Relaxed structures: Ag(001) on NbN(110) (rock salt structure)

The metal film is strained to fit the substrate, and the learned potential PET-MAD placed it. DFT then relaxed the substrate's upper half and the film's two nearest planes, with the rest of the film rigid.

The interface (40 Ag, 36 N and 36 Nb atoms), relaxed in r2SCAN+rVV10:
112
Lattice="6.2269 0 0 0 13.2092 0 0 0 27.306" pbc="T T F"
N 0 2.194 5.5
N 3.113 2.194 5.5
N 0 6.598 5.5
N 3.113 6.598 5.5
N 0 11.001 5.5
N 3.113 11.001 5.5
Nb 0 0.022 5.72
Nb 3.113 0.022 5.72
Nb 0 4.425 5.72
Nb 3.113 4.425 5.72
Nb 0 8.828 5.72
Nb 3.113 8.828 5.72
Nb 1.556 1.99 6.86
Nb 4.67 1.99 6.86
Nb 1.556 6.393 6.86
Nb 4.67 6.393 6.86
Nb 1.556 10.796 6.86
Nb 4.67 10.796 6.86
N 1.557 4.137 7.06
N 4.67 4.137 7.06
N 1.557 8.54 7.06
N 4.67 8.54 7.06
N 1.557 12.943 7.06
N 4.67 12.943 7.06
Nb 0 0 8.599
Nb 3.113 0 8.599
N 0 2.202 8.599
N 3.113 2.202 8.599
Nb 0 4.403 8.599
Nb 3.113 4.403 8.599
N 0 6.605 8.599
N 3.113 6.605 8.599
Nb 0 8.806 8.599
Nb 3.113 8.806 8.599
N 0 11.008 8.599
N 3.113 11.008 8.599
Nb 4.667 1.926 10.03
Nb 1.559 10.711 10.03
Nb 1.551 1.98 10.14
N 1.559 4.16 10.138
N 4.656 4.172 10.141
Nb 1.548 6.351 10.07
Nb 4.669 6.419 10.108
N 4.671 8.586 10.149
Nb 4.675 10.764 10.089
N 1.572 12.938 10.052
N 1.553 8.544 10.193
N 4.68 12.961 10.168
N 3.129 2.107 11.663
N 6.198 2.102 11.665
N 3.098 6.497 11.674
N 6.202 6.52 11.686
N 0.047 10.878 11.654
N 3.105 10.87 11.658
Nb 0.119 13.074 11.738
Nb 0.001 4.332 11.808
Nb 3.085 4.309 11.836
Nb 3.034 13.074 11.751
Nb 3.119 8.684 11.859
Nb 6.222 8.688 11.88
N 4.659 4.221 13.05
Nb 4.665 1.895 13.057
Nb 1.554 2.021 13.071
Nb 1.532 6.191 13.11
Nb 4.642 6.672 13.134
N 1.562 8.673 13.088
Nb 4.691 10.736 13.105
Nb 1.584 11.173 13.125
N 4.704 13.089 13.103
N 1.526 4.13 13.308
N 4.663 8.697 13.394
N 1.572 13.173 13.399
Ag 5.69 12.907 15.438
Ag 3.322 5.133 15.502
Ag 2.034 7.697 15.546
Ag 2.116 0.934 15.641
Ag 0.836 3.576 15.553
Ag 5.912 6.24 15.626
Ag 0.686 10.312 15.643
Ag 3.261 11.429 15.594
Ag 4.506 2.392 15.734
Ag 4.56 8.858 15.656
Ag 0.192 1.642 17.622
Ag 1.464 5.612 17.648
Ag 3.924 6.95 17.64
Ag 1.397 12.236 17.643
Ag 3.929 0.306 17.664
Ag 2.65 3.007 17.661
Ag 5.172 4.331 17.658
Ag 0.192 8.257 17.678
Ag 2.646 9.573 17.661
Ag 5.128 10.915 17.666
Ag 2.045 1 19.711
Ag 4.535 2.321 19.711
Ag 0.799 3.642 19.711
Ag 3.29 4.963 19.711
Ag 5.781 6.284 19.711
Ag 2.045 7.605 19.711
Ag 4.535 8.926 19.711
Ag 0.799 10.247 19.711
Ag 3.29 11.568 19.711
Ag 5.781 12.889 19.711
Ag 3.913 0.34 21.749
Ag 0.177 1.661 21.749
Ag 2.667 2.982 21.749
Ag 5.158 4.303 21.749
Ag 1.422 5.624 21.749
Ag 3.913 6.944 21.749
Ag 0.177 8.265 21.749
Ag 2.667 9.586 21.749
Ag 5.158 10.907 21.749
Ag 1.422 12.228 21.749

The substrate's slab alone (36 N and 36 Nb atoms), relaxed in r2SCAN+rVV10:
72
Lattice="6.2269 0 0 0 13.2092 0 0 0 27.306" pbc="T T F"
N 0 2.194 5.5
N 3.113 2.194 5.5
N 0 6.598 5.5
N 3.113 6.598 5.5
N 0 11.001 5.5
N 3.113 11.001 5.5
Nb 0 0.022 5.72
Nb 3.113 0.022 5.72
Nb 0 4.425 5.72
Nb 3.113 4.425 5.72
Nb 0 8.828 5.72
Nb 3.113 8.828 5.72
Nb 1.556 1.99 6.86
Nb 4.67 1.99 6.86
Nb 1.556 6.393 6.86
Nb 4.67 6.393 6.86
Nb 1.556 10.796 6.86
Nb 4.67 10.796 6.86
N 1.557 4.137 7.06
N 4.67 4.137 7.06
N 1.557 8.54 7.06
N 4.67 8.54 7.06
N 1.557 12.943 7.06
N 4.67 12.943 7.06
Nb 0 0 8.599
Nb 3.113 0 8.599
N 0 2.202 8.599
N 3.113 2.202 8.599
Nb 0 4.403 8.599
Nb 3.113 4.403 8.599
N 0 6.605 8.599
N 3.113 6.605 8.599
Nb 0 8.806 8.599
Nb 3.113 8.806 8.599
N 0 11.008 8.599
N 3.113 11.008 8.599
Nb 4.668 1.924 10.032
Nb 1.556 6.35 10.047
Nb 1.557 10.694 10.002
Nb 1.559 1.985 10.106
Nb 4.671 6.393 10.057
Nb 4.67 10.753 10.061
N 1.556 12.939 10.064
N 1.557 4.166 10.161
N 4.67 4.175 10.184
N 1.556 8.538 10.208
N 4.671 8.574 10.155
N 4.671 12.953 10.181
N 0.031 10.837 11.638
N 3.083 10.839 11.639
N 0.004 2.087 11.668
N 3.111 2.088 11.672
N 3.122 6.475 11.659
N 6.219 6.474 11.66
Nb 0.113 13.035 11.789
Nb 3.003 13.038 11.788
Nb 0.024 4.287 11.899
Nb 3.091 4.288 11.9
Nb 3.122 8.653 11.908
Nb 6.219 8.651 11.909
Nb 4.672 1.852 13.013
Nb 4.671 10.747 13.034
Nb 1.557 1.981 13.069
N 4.671 4.189 13.125
Nb 1.557 6.131 13.08
Nb 4.67 6.696 13.083
N 1.557 8.65 13.089
Nb 1.557 11.18 13.088
N 4.671 13.046 13.156
N 1.557 4.078 13.394
N 4.67 8.719 13.445
N 1.558 13.157 13.483

The substrate's slab alone (36 N and 36 Nb atoms), relaxed in r2SCAN+rVV10:
72
Lattice="6.2269 0 0 0 13.2092 0 0 0 27.306" pbc="T T F"
N 0 2.194 5.5
N 3.113 2.194 5.5
N 0 6.598 5.5
N 3.113 6.598 5.5
N 0 11.001 5.5
N 3.113 11.001 5.5
Nb 0 0.022 5.72
Nb 3.113 0.022 5.72
Nb 0 4.425 5.72
Nb 3.113 4.425 5.72
Nb 0 8.828 5.72
Nb 3.113 8.828 5.72
Nb 1.556 1.99 6.86
Nb 4.67 1.99 6.86
Nb 1.556 6.393 6.86
Nb 4.67 6.393 6.86
Nb 1.556 10.796 6.86
Nb 4.67 10.796 6.86
N 1.557 4.137 7.06
N 4.67 4.137 7.06
N 1.557 8.54 7.06
N 4.67 8.54 7.06
N 1.557 12.943 7.06
N 4.67 12.943 7.06
Nb 0 0 8.599
Nb 3.113 0 8.599
N 0 2.202 8.599
N 3.113 2.202 8.599
Nb 0 4.403 8.599
Nb 3.113 4.403 8.599
N 0 6.605 8.599
N 3.113 6.605 8.599
Nb 0 8.806 8.599
Nb 3.113 8.806 8.599
N 0 11.008 8.599
N 3.113 11.008 8.599
Nb 1.557 1.982 10.059
Nb 4.669 1.982 10.059
Nb 1.557 6.385 10.059
Nb 4.669 6.385 10.059
Nb 1.557 10.788 10.059
Nb 4.669 10.788 10.059
N 1.556 4.185 10.172
N 4.67 4.185 10.172
N 1.556 8.588 10.172
N 4.67 8.588 10.172
N 1.556 12.991 10.172
N 4.67 12.991 10.172
N 0 1.856 11.654
N 3.113 1.855 11.655
N 0 6.259 11.654
N 3.113 6.258 11.655
N 0 10.662 11.654
N 3.113 10.661 11.655
Nb 0.001 4.099 11.923
Nb 3.114 4.098 11.923
Nb 0.001 8.502 11.923
Nb 3.114 8.502 11.923
Nb 0.001 12.906 11.923
Nb 3.114 12.905 11.923
Nb 1.557 2.112 13.025
Nb 4.671 2.112 13.025
Nb 1.557 6.516 13.025
Nb 4.671 6.516 13.025
Nb 1.557 10.919 13.025
Nb 4.671 10.919 13.025
N 1.557 4.307 13.283
N 4.671 4.307 13.283
N 1.557 8.71 13.283
N 4.671 8.71 13.283
N 1.557 13.113 13.283
N 4.671 13.113 13.283

The strained film alone (40 Ag atoms), relaxed in r2SCAN+rVV10:
40
Lattice="6.2269 0 0 0 13.2092 0 0 0 27.306" pbc="T T F"
Ag 2.042 0.979 15.537
Ag 4.533 2.3 15.537
Ag 0.797 3.621 15.537
Ag 3.287 4.942 15.537
Ag 5.778 6.263 15.537
Ag 2.042 7.584 15.537
Ag 4.533 8.905 15.537
Ag 0.797 10.226 15.537
Ag 3.287 11.547 15.537
Ag 5.778 12.868 15.537
Ag 3.91 0.319 17.568
Ag 0.174 1.64 17.568
Ag 2.665 2.961 17.568
Ag 5.156 4.282 17.568
Ag 1.42 5.603 17.568
Ag 3.91 6.924 17.568
Ag 0.174 8.245 17.568
Ag 2.665 9.566 17.568
Ag 5.156 10.887 17.568
Ag 1.42 12.207 17.568
Ag 2.044 0.981 19.622
Ag 4.535 2.302 19.622
Ag 0.799 3.623 19.622
Ag 3.29 4.944 19.622
Ag 5.78 6.265 19.622
Ag 2.044 7.586 19.622
Ag 4.535 8.907 19.622
Ag 0.799 10.228 19.622
Ag 3.29 11.549 19.622
Ag 5.78 12.87 19.622
Ag 3.913 0.321 21.66
Ag 0.176 1.642 21.66
Ag 2.667 2.963 21.66
Ag 5.158 4.284 21.66
Ag 1.422 5.604 21.66
Ag 3.913 6.925 21.66
Ag 0.176 8.246 21.66
Ag 2.667 9.567 21.66
Ag 5.158 10.888 21.66
Ag 1.422 12.209 21.66
